Relaxed point defects in CsCON (Ima2)

Each is one defect in a periodic cell, named by the atoms that it adds and removes. Nearby atoms may have rearranged, and its site needn't be the most stable one. Unless it was free, the lattice is the bulk crystal's, which may come from another functional.

O in place of one C atom (C11Cs12N12O13, charge -2, atomic moments summing to 1.4 μB), relaxed in r2SCAN:
48
Lattice="7.9951 0 6.5687 3.9976 9.747 3.2844 -3.9976 -3.249 9.8531" pbc="T T T"
N 1.992 1.022 2.272
O 0.931 0.479 2.69
Cs 4.004 3.235 3.327
O 1.927 5.57 4.1
N 2.058 2.597 5.713
N 5.985 4.171 5.693
Cs 0.269 -0.105 6.159
Cs 3.918 -0.095 6.348
Cs 7.916 0.044 6.544
C 2.014 3.362 6.625
C 6.032 3.35 6.556
Cs 4.309 6.978 6.742
Cs 7.898 6.719 6.848
O 6.081 2.496 7.432
O 1.961 4.154 7.558
O 6.226 8.304 8.148
N 5.824 -0.844 8.948
N -2.071 -0.843 8.981
N 1.958 0.785 8.952
N 1.867 7.336 9.001
N 10.266 7.285 9.004
N 5.952 5.399 9.201
C -1.96 -0.022 9.839
C 1.995 -0.032 9.819
C 5.831 0.002 9.785
Cs -0.022 3.19 9.802
Cs 3.955 3.204 9.793
C 10.097 6.443 9.83
C 1.93 6.5 9.847
Cs 7.961 3.213 9.923
C 5.947 6.292 9.994
O 5.832 0.874 10.648
O 2.033 -0.874 10.711
O -1.843 0.826 10.714
O 1.992 5.636 10.715
O 5.927 7.106 10.911
N 1.977 2.381 12.22
N 5.896 3.984 12.339
C 1.992 3.255 13.033
Cs 8.05 6.449 13.066
Cs 4.074 0.091 13.18
C 5.95 3.185 13.224
Cs 3.974 6.497 13.189
O 2.098 -2.294 13.914
O 2.01 4.154 13.859
O 6.003 2.36 14.125
N 6.134 5.714 15.521
C 6.114 6.57 16.348

O in place of one C atom (C11Cs12N12O13, charge -1, atomic moments summing to 0.6 μB), loosely relaxed in r2SCAN:
48
Lattice="7.9951 0 6.5687 3.9976 9.747 3.2844 -3.9976 -3.249 9.8531" pbc="T T T"
N 2 0.897 2.35
O 1.169 0.216 3.002
Cs 4.014 3.242 3.308
O 1.956 5.615 4.13
N 2.04 2.589 5.741
N 5.965 4.131 5.702
Cs 0.126 -0.04 6.299
Cs 3.949 0.001 6.423
Cs 7.956 -0.01 6.628
C 6.007 3.296 6.552
C 2.025 3.389 6.624
Cs 7.977 6.597 6.627
Cs 4.117 6.788 6.62
O 6.049 2.43 7.418
O 2.006 4.215 7.53
O 6.066 8.417 7.959
N 5.822 -0.818 8.943
N 1.964 0.79 8.941
N -2.049 -0.824 9.002
N 1.903 7.33 9.013
N 10.129 7.309 8.984
N 6.032 5.523 9.099
C 1.998 -0.012 9.823
C 5.84 0.013 9.796
Cs -0.013 3.214 9.823
Cs 3.987 3.241 9.806
C 10.04 6.476 9.832
C -1.991 0.005 9.858
Cs 7.977 3.174 9.891
C 6.007 6.386 9.923
C 1.949 6.497 9.864
O 2.03 -0.842 10.725
O -1.93 0.858 10.737
O 5.855 0.872 10.672
O 1.997 5.636 10.736
O 5.983 7.254 10.787
N 2.001 2.369 12.217
N 5.937 4.024 12.297
C 2.015 3.229 13.044
Cs 8.015 6.476 13.092
Cs 4.023 0.045 13.172
C 5.973 3.213 13.17
Cs 4.012 6.513 13.159
O 2.031 4.115 13.887
O 2.099 -2.348 13.98
O 6.011 2.374 14.062
N 6.098 5.699 15.545
C 6.098 6.535 16.394

O in place of one C atom (C11Cs12N12O13, charge -3, atomic moments summing to 0.7 μB), loosely relaxed in r2SCAN:
48
Lattice="7.9951 0 6.5687 3.9976 9.747 3.2844 -3.9976 -3.249 9.8531" pbc="T T T"
N 1.776 1.14 2.304
O 0.641 0.484 2.728
Cs 3.849 2.987 3.219
O 1.997 5.556 4.147
N 5.966 4.223 5.657
N 2.153 2.627 5.823
Cs 0.348 -0.035 5.991
Cs 4.025 -0.063 6.391
C 5.962 3.395 6.514
Cs 4.373 7.215 6.585
Cs 8.021 0.106 6.663
C 2.075 3.421 6.704
Cs 7.965 6.63 6.902
O 5.962 2.533 7.384
O 1.986 4.241 7.61
O 6.372 8.316 8.152
N -1.992 -0.799 8.884
N 1.972 0.782 8.937
N 5.677 -0.865 8.993
N 1.89 7.355 8.959
N 10.369 7.264 9.052
N 5.975 5.414 9.21
C -1.901 0.019 9.746
C 2.024 -0.048 9.789
C 5.678 -0.021 9.831
Cs 0.019 3.19 9.816
Cs 3.988 3.238 9.79
C 1.972 6.527 9.811
C 10.184 6.424 9.877
Cs 7.958 3.07 9.978
C 5.939 6.298 10.011
O -1.796 0.875 10.615
O 2.076 -0.904 10.667
O 5.653 0.846 10.697
O 2.051 5.668 10.682
O 5.886 7.122 10.916
N 1.988 2.302 12.147
N 5.794 3.988 12.405
C 2.033 3.168 12.966
Cs 8.022 6.397 13.031
Cs 4.029 0.053 13.198
C 5.884 3.178 13.275
Cs 3.897 6.536 13.302
O 2.085 4.061 13.796
O 2.13 -2.341 13.939
O 5.978 2.341 14.163
N 6.179 5.666 15.551
C 6.153 6.521 16.379

N in place of one O atom (C12Cs12N13O11, charge -1), loosely relaxed in r2SCAN:
48
Lattice="7.9951 0 6.5687 3.9976 9.747 3.2844 -3.9976 -3.249 9.8531" pbc="T T T"
N 1.99 0.709 2.487
C 1.991 -0.103 3.359
O 2.007 5.698 4.183
N 2.004 2.426 5.682
N 5.902 4.075 5.693
Cs 4 0.009 6.536
C 5.914 3.247 6.55
C 2.009 3.257 6.537
Cs 4.014 6.527 6.542
Cs -0.05 0.001 6.668
O 5.925 2.391 7.427
O 2.014 4.116 7.412
O 5.989 8.805 7.536
N -1.998 -0.868 8.948
N 5.976 -0.815 8.994
N 2.086 0.811 8.983
N 5.953 5.677 8.985
N 1.997 7.283 8.955
N 9.996 7.396 9.031
Cs 8.036 3.254 9.74
C -1.999 0.001 9.835
C 2.079 -0.015 9.843
C 2.004 6.466 9.824
C 5.978 6.506 9.841
C 5.976 0.012 9.854
Cs -0.037 3.142 9.878
Cs 3.997 3.258 9.853
C 9.999 6.558 9.878
O 2.073 -0.87 10.72
N -2.002 0.872 10.718
O 5.977 0.866 10.732
O 2.012 5.621 10.709
O 6.004 7.364 10.716
N 5.984 4.149 12.196
N 2.039 2.429 12.272
Cs -0.027 0.013 13
C 5.989 3.315 13.047
C 2.022 3.263 13.124
Cs 7.985 6.477 13.137
Cs 3.96 6.6 13.147
Cs 4.015 -0.015 13.257
O 5.996 2.455 13.919
O 1.99 -2.398 13.999
O 2.004 4.123 13.996
N 6 5.664 15.549
Cs 4.028 -3.144 16.407
Cs 4.036 3.14 16.432
C 5.994 6.492 16.407

N in place of one Cs atom (C12Cs11N13O12, charge -2), loosely relaxed in r2SCAN:
48
Lattice="7.9951 0 6.5687 3.9976 9.747 3.2844 -3.9976 -3.249 9.8531" pbc="T T T"
N 2.28 0.981 2.519
C 2.136 0.088 3.293
Cs 3.987 3.504 3.289
N 2.921 7.432 3.32
O 1.784 5.525 4.273
N 5.965 4.089 5.646
N 2.148 2.436 5.749
Cs 3.887 6.834 6.22
Cs 4.501 -0.127 6.54
C 5.975 3.31 6.549
Cs 7.918 6.413 6.547
Cs 0.211 0.094 6.56
C 2.122 3.317 6.552
O 2.099 4.222 7.377
O 5.981 8.912 7.37
O 5.99 2.51 7.473
N -1.763 -0.723 8.839
N 5.861 5.69 8.913
N 9.508 6.951 8.89
N 2.122 7.381 8.891
N 1.832 0.924 9.109
N 5.358 -0.667 9.415
Cs 3.989 3.18 9.739
C 2.199 6.51 9.701
C -1.894 0.031 9.751
Cs 8.017 3.288 9.801
C 5.915 6.502 9.784
C 1.89 0.038 9.903
C 10.015 6.468 10.01
C 5.764 0.164 10.159
Cs -0.068 3.46 10.321
O 2.274 5.615 10.53
O 1.939 -0.872 10.724
O -2.029 0.816 10.682
O 5.962 7.339 10.678
O 6.165 1.026 10.935
N 5.901 4.08 12.231
N 2.272 2.372 12.275
C 2.274 3.196 13.137
C 5.902 3.247 13.085
Cs 7.888 6.395 13.128
Cs 3.84 6.523 13.093
Cs 4.052 -0.138 13.171
O 1.826 -2.235 13.76
O 5.908 2.388 13.957
O 2.289 4.038 14.02
N 5.915 5.636 15.525
C 5.867 6.563 16.275

N in place of one Cs atom (C12Cs11N13O12, charge -1, atomic moments summing to 0.7 μB), loosely relaxed in r2SCAN:
48
Lattice="7.9951 0 6.5687 3.9976 9.747 3.2844 -3.9976 -3.249 9.8531" pbc="T T T"
N 2.207 0.947 2.558
N 3.007 7.258 2.937
C 2.122 0.066 3.353
O 1.887 5.57 4.334
N 2.011 2.503 5.722
N 5.99 4.116 5.667
Cs 3.987 6.679 6.448
Cs 0.087 0.074 6.547
Cs 4.124 0.135 6.576
C 1.996 3.334 6.577
C 5.933 3.345 6.575
O 5.873 2.55 7.501
O 1.982 4.191 7.453
O 6.033 8.902 7.456
N 5.943 5.693 8.936
N 2.041 7.41 8.93
N -1.774 -0.579 8.972
N 2.007 0.859 9.001
N 5.657 -0.859 9.123
N 9.542 7.189 9.085
C 2.143 6.519 9.717
Cs 7.999 3.216 9.788
C 5.948 6.524 9.792
C 1.981 0.023 9.852
C 5.878 -0.002 9.919
C -1.859 0.193 9.873
Cs 4.045 3.214 9.858
Cs 0.073 3.365 9.89
C 10.075 6.448 10.052
O 2.248 5.603 10.518
O 1.954 -0.837 10.723
O 6.102 0.883 10.739
O 5.952 7.381 10.667
O -1.948 0.999 10.796
N 2.142 2.363 12.232
N 5.947 4.06 12.248
Cs 0.03 0.154 13.146
C 2.171 3.163 13.116
C 5.968 3.251 13.123
Cs 3.758 6.529 13.106
Cs 4.041 -0.1 13.222
Cs 7.824 6.46 13.15
O 1.802 -2.3 13.835
O 5.994 2.414 14.018
O 2.21 3.98 14.023
N 5.929 5.614 15.552
C 5.865 6.519 16.328
Cs 3.973 3.208 16.38

N in place of one Cs atom (C12Cs11N13O12, charge -3, atomic moments summing to 0.7 μB), loosely relaxed in r2SCAN:
48
Lattice="7.9951 0 6.5687 3.9976 9.747 3.2844 -3.9976 -3.249 9.8531" pbc="T T T"
N 2.324 1.088 2.489
C 2.225 0.203 3.278
Cs 3.922 3.682 3.369
N 3.106 7.246 3.461
O 1.966 5.525 4.554
N 6.109 4.013 5.639
N 2.09 2.445 5.773
Cs 3.947 6.889 6.259
Cs 4.703 -0.419 6.475
Cs 0.224 0.097 6.505
C 6.053 3.242 6.547
C 2.069 3.302 6.601
Cs 7.945 6.416 6.628
O 6.118 9.031 7.369
O 6.002 2.453 7.477
O 2.049 4.172 7.462
N -1.806 -0.827 8.689
N 5.621 5.712 8.868
N 2.055 7.346 8.866
N 9.149 6.476 9.14
N 1.662 0.93 9.151
N 5.217 -0.499 9.475
C -1.865 -0.041 9.583
Cs 3.957 3.124 9.69
C 2.156 6.484 9.683
C 5.753 6.511 9.741
Cs 8.103 3.609 9.768
C 1.779 0.046 9.939
C 10.06 6.416 10.099
C 5.77 0.293 10.165
O -1.929 0.772 10.491
Cs -0.186 3.444 10.471
O 2.255 5.599 10.519
O 5.867 7.339 10.638
O 1.887 -0.863 10.754
O 6.304 1.12 10.894
N 5.85 4.129 12.204
N 2.329 2.368 12.251
C 5.849 3.28 13.042
Cs 7.958 6.425 13.014
Cs 4.056 -0.137 13.075
C 2.369 3.21 13.095
Cs 3.868 6.56 13.08
O 1.862 -2.202 13.758
O 5.851 2.406 13.895
O 2.436 4.067 13.958
N 5.92 5.651 15.546
C 5.888 6.59 16.281

N in place of one C atom (C11Cs12N13O12, charge +1), relaxed in r2SCAN:
48
Lattice="7.9951 0 6.5687 3.9976 9.747 3.2844 -3.9976 -3.249 9.8531" pbc="T T T"
N 2.005 0.789 2.493
N 2.004 -0.003 3.307
O 1.953 5.655 4.152
N 1.992 2.223 5.491
N 6.036 4.025 5.709
C 1.976 3.054 6.35
Cs 3.942 6.339 6.538
C 6.048 3.21 6.58
Cs -0.065 0.004 6.702
Cs 4.05 0.027 6.741
O 1.962 3.91 7.224
O 6.002 8.906 7.44
O 6.062 2.37 7.472
N 5.962 5.771 8.923
N 6.198 -0.816 9.003
N 1.971 0.832 9.046
N 2.017 7.317 8.966
N 9.917 7.306 8.955
N -2.028 -0.92 9.088
Cs 3.985 3.23 9.844
Cs 0.001 3.276 9.837
C 2.016 6.478 9.814
C 9.933 6.495 9.829
C 5.992 6.592 9.788
C -2 -0.077 9.933
C 1.967 -0.002 9.898
C 6.158 0.016 9.858
Cs 7.913 3.408 9.856
O 6.117 0.875 10.731
O 2.015 5.611 10.68
O 6.022 7.44 10.672
O 1.964 -0.862 10.771
O -1.972 0.788 10.8
N 6.013 4.068 12.262
N 2.036 2.615 12.398
Cs 4.07 6.46 12.963
Cs 4.012 0.007 13.117
Cs 0.087 0.188 13.148
C 6.016 3.241 13.12
Cs 7.998 6.521 13.164
C 2.027 3.442 13.256
O 1.862 -2.371 13.956
O 6.019 2.387 13.999
O 2.016 4.3 14.136
N 5.84 5.677 15.517
Cs 4.051 3.111 16.372
C 5.85 6.514 16.369
Cs 7.927 6.446 19.497

Cs in place of one N atom (C12Cs13N11O12, charge -2), loosely relaxed in r2SCAN:
48
Lattice="7.9951 0 6.5687 3.9976 9.747 3.2844 -3.9976 -3.249 9.8531" pbc="T T T"
Cs 1.967 1.442 2.438
Cs 4.271 3.66 3.527
O 1.955 5.735 4.118
N 1.904 2.674 5.346
N 6.253 4.236 5.768
Cs 0.072 -0.144 6.33
C 1.838 3.369 6.318
Cs 3.955 -0.103 6.405
C 6.091 3.337 6.536
Cs 4.033 6.69 6.679
C 6.082 8.911 7.142
O 5.951 2.424 7.341
O 1.795 4.029 7.356
O 6.117 8.122 8.157
N 5.87 -0.755 8.928
N 1.852 0.716 8.882
N 10.155 7.329 8.88
N -2.027 -0.888 8.995
N 1.9 7.283 9.021
N 5.324 5.567 9.327
Cs 3.852 3.033 9.623
C -2.002 0.013 9.78
C 2.001 -0.042 9.79
C 5.901 0.068 9.792
Cs 0.015 3.195 9.755
C 10.053 6.541 9.769
Cs 11.887 9.695 9.811
Cs 7.664 3.746 9.914
C 1.925 6.451 9.874
C 5.659 6.423 10.083
O -1.957 0.945 10.578
O 2.14 -0.826 10.722
O 5.864 0.919 10.676
O 1.945 5.595 10.749
O 6 7.276 10.894
N 2.186 2.418 12.113
N 5.846 4.026 12.331
C 2.131 3.305 12.912
Cs 4.143 0.035 13.13
C 5.997 3.171 13.148
Cs 4.107 6.428 13.126
Cs 8.083 6.563 13.111
O 2.06 4.202 13.737
O 2.308 -2.322 13.944
O 6.15 2.296 13.99
N 6.259 5.753 15.482
Cs 4.105 3.538 16.262
C 6.253 6.578 16.344

C in place of one O atom (C13Cs12N12O11, charge +2), loosely relaxed in r2SCAN:
48
Lattice="7.9951 0 6.5687 3.9976 9.747 3.2844 -3.9976 -3.249 9.8531" pbc="T T T"
C 2.074 2.254 1.753
N 2.081 1.027 2.206
C 2.188 0.401 3.274
Cs 4.226 3.734 3.623
O 2.266 -0.496 4.019
O 1.895 5.728 4.304
N 1.953 2.208 5.322
N 6.302 4.027 5.805
C 1.985 3.044 6.176
Cs -0.039 0.03 6.569
C 6.397 3.184 6.643
Cs 3.948 6.463 6.582
Cs 4.061 0.101 6.79
O 2.03 3.901 7.043
O 6.498 2.319 7.505
N 9.991 7.052 8.854
N 6.17 -0.768 8.974
N 1.908 0.835 9.045
N 5.842 5.901 8.959
N 1.973 7.415 8.966
N -2.162 -0.559 9.083
Cs 3.974 3.255 9.737
Cs 0.056 3.394 9.678
C 6.147 0.08 9.813
C 1.999 6.574 9.811
C 5.936 6.698 9.841
C 1.614 0.058 9.901
C 9.939 6.405 9.855
Cs 7.762 3.638 10.036
C -2.068 -0.834 10.216
O 6.118 0.952 10.673
O 2.025 5.705 10.675
O 6.034 7.517 10.748
O 1.313 -0.742 10.778
N 2.153 2.711 12.302
N 5.978 4.036 12.38
Cs 3.947 0.076 12.905
Cs 4.115 6.291 12.926
C 5.985 3.182 13.211
C 2.06 3.495 13.195
Cs 7.962 6.643 13.182
O 1.7 -2.306 13.992
O 5.992 2.305 14.064
O 1.954 4.307 14.111
N 5.907 5.787 15.523
Cs 4.012 3.271 16.347
C 5.803 6.604 16.387
Cs 7.803 6.221 19.418

C in place of one O atom (C13Cs12N12O11, charge -2), relaxed in r2SCAN:
48
Lattice="7.9951 0 6.5687 3.9976 9.747 3.2844 -3.9976 -3.249 9.8531" pbc="T T T"
N 1.966 0.595 2.603
C 1.959 -0.173 3.512
O 2.011 5.718 4.194
N 2.039 2.442 5.671
N 5.798 4.125 5.724
C 2.052 3.281 6.516
Cs 4.005 0.023 6.551
C 5.823 3.294 6.577
Cs 4.004 6.605 6.555
Cs -0.128 0.031 6.863
O 5.84 2.432 7.448
O 2.061 4.146 7.386
O 5.946 8.774 7.726
N -2.068 -1.151 8.717
N 1.999 7.266 8.91
N 5.904 -0.777 9.043
N 2.206 0.836 9.019
N 5.935 5.698 8.993
N 10.01 7.427 9.053
C -2.011 -0.233 9.61
Cs 8.103 3.241 9.667
C 2.028 6.478 9.806
C 5.994 6.525 9.849
C 2.188 0.012 9.879
C 5.913 0.044 9.909
Cs -0.056 3.112 9.899
Cs 3.994 3.321 9.878
C 10.008 6.58 9.89
C -1.949 0.705 10.518
O 2.058 5.64 10.696
O 6.057 7.382 10.722
O 2.176 -0.846 10.753
O 5.925 0.893 10.789
N 5.952 4.276 12.155
N 2.072 2.465 12.294
Cs -0.049 0.004 12.945
C 5.963 3.418 12.984
C 2.02 3.308 13.135
Cs 7.991 6.483 13.157
Cs 3.888 6.764 13.191
Cs 4.047 -0.018 13.373
O 5.977 2.539 13.832
O 1.975 -2.404 14.028
O 1.968 4.176 13.997
N 6.04 5.659 15.579
Cs 4.059 -3.05 16.447
Cs 4.106 3.074 16.428
C 6.01 6.485 16.437

C in place of one O atom (C13Cs12N12O11, charge +1, atomic moments summing to 0.6 μB), loosely relaxed in r2SCAN:
48
Lattice="7.9951 0 6.5687 3.9976 9.747 3.2844 -3.9976 -3.249 9.8531" pbc="T T T"
N 1.976 0.946 2.125
C 1.992 0.222 3.081
Cs 4.155 3.515 3.486
O 1.941 5.693 4.271
N 1.996 2.416 5.621
N 6.11 4.109 5.792
C 1.995 3.256 6.468
Cs 0.001 0.082 6.567
Cs 3.994 0.06 6.618
C 6.097 3.253 6.622
Cs 3.991 6.514 6.594
O 6.002 9.11 7.2
O 1.996 4.123 7.333
O 6.082 2.371 7.471
N -2.075 -0.588 8.927
N 9.968 7.128 8.895
N 6.092 -0.764 8.954
N 2.011 0.869 9.02
N 5.968 5.826 8.973
N 2.013 7.426 9.001
C 6.07 0.067 9.81
Cs 0.052 3.319 9.782
Cs 3.986 3.301 9.805
C 2.015 6.587 9.848
C 6.003 6.647 9.837
C 1.937 0.046 9.881
C 9.95 6.425 9.859
Cs 7.826 3.473 10.016
C -2.05 -0.907 10.069
O 6.044 0.922 10.687
O 2.016 5.72 10.715
O 6.039 7.494 10.723
O 1.864 -0.803 10.761
C -2.002 -1.05 11.43
N 2.035 2.623 12.302
N 5.972 4.094 12.334
Cs 3.993 0.109 13.05
Cs 4.136 6.416 12.986
C 6.004 3.27 13.194
C 2.014 3.44 13.17
Cs 8.007 6.63 13.191
O 1.879 -2.331 13.971
O 6.036 2.416 14.071
O 1.989 4.286 14.059
N 5.946 5.722 15.531
Cs 4.006 3.251 16.36
C 5.91 6.558 16.38
Cs 7.82 6.329 19.499

C in place of one O atom (C13Cs12N12O11, charge -1, atomic moments summing to 0.5 μB), loosely relaxed in r2SCAN:
48
Lattice="7.9951 0 6.5687 3.9976 9.747 3.2844 -3.9976 -3.249 9.8531" pbc="T T T"
N 1.987 0.671 2.496
C 1.978 -0.103 3.401
O 2.004 5.704 4.185
N 1.994 2.432 5.685
N 5.876 4.104 5.695
Cs 4 0.025 6.549
C 2.015 3.271 6.532
Cs 8.006 0.07 6.607
C 5.895 3.277 6.552
Cs 4.006 6.571 6.559
Cs -0.056 0.042 6.692
O 5.913 2.421 7.43
O 2.035 4.135 7.401
O 5.965 8.839 7.611
N -2.046 -1.024 8.835
N 5.951 -0.775 9.03
N 2.115 0.829 9.005
N 5.95 5.701 8.996
N 1.991 7.296 8.958
N 10.008 7.415 9.045
C -2.011 -0.135 9.707
Cs 8.036 3.235 9.788
C 2.016 6.49 9.837
C 2.104 0.003 9.864
C 5.957 0.044 9.897
Cs -0.013 3.227 9.872
Cs 4 3.295 9.866
C 5.989 6.528 9.854
C 10.003 6.567 9.884
C -1.971 0.807 10.624
O 2.093 -0.853 10.74
O 2.044 5.651 10.728
O 6.03 7.383 10.73
O 5.964 0.891 10.781
N 5.964 4.192 12.217
N 2.075 2.436 12.295
Cs -0.046 0.005 13.043
C 5.973 3.334 13.046
C 2.032 3.277 13.14
Cs 7.998 6.484 13.142
Cs 4.005 -0.001 13.231
Cs 3.955 6.578 13.184
O 5.984 2.454 13.896
O 1.975 -2.391 14.005
O 1.99 4.144 14.004
N 6.013 5.664 15.562
Cs 4.067 3.17 16.435
C 5.993 6.495 16.417

C in place of one N atom (C13Cs12N11O12, charge -1), loosely relaxed in r2SCAN:
48
Lattice="7.9951 0 6.5687 3.9976 9.747 3.2844 -3.9976 -3.249 9.8531" pbc="T T T"
Cs 0.021 0.01 0.096
C 2.001 0.675 2.535
Cs 3.96 3.145 3.283
C 1.996 -0.181 3.463
O 2.019 5.639 4.147
N 6 4.121 5.691
N 2 2.566 5.822
Cs 0.028 0.018 6.449
Cs 3.982 0.033 6.42
C 5.986 3.29 6.546
Cs 4.034 6.67 6.554
Cs 7.944 6.657 6.559
C 2.011 3.397 6.675
O 5.971 2.429 7.418
O 2.02 4.257 7.55
O 5.99 8.695 7.687
N -1.984 -0.788 8.932
N 2.009 0.813 8.936
N 5.849 -0.812 8.951
N 5.996 5.624 9.004
N 1.966 7.335 8.978
N 10.011 7.311 8.969
C -1.995 0.035 9.795
C 2.03 -0.009 9.799
C 5.875 0.015 9.81
Cs -0.009 3.215 9.841
Cs 8.035 3.155 9.848
Cs 4.011 3.273 9.827
C 1.976 6.509 9.837
C 6.009 6.468 9.847
C 10.011 6.488 9.832
O 2.052 -0.859 10.681
O -2.004 0.89 10.672
O 5.899 0.868 10.689
O 1.987 5.655 10.716
O 6.023 7.336 10.711
N 1.999 2.317 12.155
N 5.975 4.054 12.268
C 1.993 3.146 13.013
Cs 4.005 0.008 13.143
C 5.98 3.234 13.133
Cs 7.993 6.477 13.075
Cs 3.962 6.515 13.218
O 1.989 4.002 13.886
O 2.09 -2.373 13.981
O 5.986 2.386 14.018
N 6.13 5.674 15.549
C 6.108 6.51 16.398
